Cubic Ni6Cu2C from first principles

This crystal was built from Ni6Zn2C (Fm-3m; itself a constructed crystal) by replacing Zn by Cu.

The geometry is from r2SCAN (our DFT code, 500 eV cutoff) under symmetry constraints. Values from the hybrid HSE06 (our DFT code) and PBEsol (our DFT code) follow a separate relaxation.

Computing times, on virtual CPUs of a shared AMD EPYC server
Method | k-points | One run
r2SCAN (our DFT code) | 8×8×8 | 26 s on 1 CPU
PBEsol (our DFT code) | 8×8×8 | 20 s on 1 CPU
MS-PBEl (VASP) | 8×8×8 | not given
revTPSS (VASP) | 8×8×8 | not given
HSEsol (our DFT code) | 8×8×8 | 36 s on 8 CPUs
HSE06 (our DFT code) | 8×8×8 | 33 s on 8 CPUs
One run is the wall time to compute the 9-atom cell from scratch, at fixed geometry with those k-points, plus any analysis of its bands, orbitals and charges, which differs between methods.

The properties listed below are for a state with no moment on Ni. The formation energy's elemental references include diamond-cubic C. The resistivity is only the part that phonons cause in a perfect, ordered crystal, by the Boltzmann equation with harmonic phonons and no thermal expansion. In tests, half of 74 compounds measured 1.1 to 2 times r2SCAN's value, or 1.2 to 2.1 times PBEsol's, in part from their defects. A quarter measured more, carbides often several times as much, and a few about a third less than was computed. HSE06 tends to make a metal's bands too wide and its moments too large, so a GGA is often nearer to measurement.

The crystal is cubic, Fm-3m (No. 225), with a = 7.171 Å. Its sites are C 4a (0, 0, 0); Ni 24e (0, 0, 0.258); Cu 8c (1/4, 1/4, 1/4).

Property | Method and value
Formation energy (eV/atom) | r2SCAN gives 0.036, HSE06 gives 0.113, PBEsol gives −0.005
Volume per atom (Å³) | r2SCAN gives 10.24, HSE06 gives 10.32, PBEsol gives 10.15
Resistivity from phonons at 300 K (mean over directions), in μΩ cm | r2SCAN gives 6.8, PBEsol gives 6.9
Bulk modulus (GPa) | HSE06 gives 196, PBEsol gives 222

It has no band gap in r2SCAN, and the states at the Fermi level are mainly Ni d. It has none in HSEsol or HSE06 either.

At 0 K, r2SCAN finds no imaginary vibration in a supercell of 72 atoms. In r2SCAN it is unstable against its elements.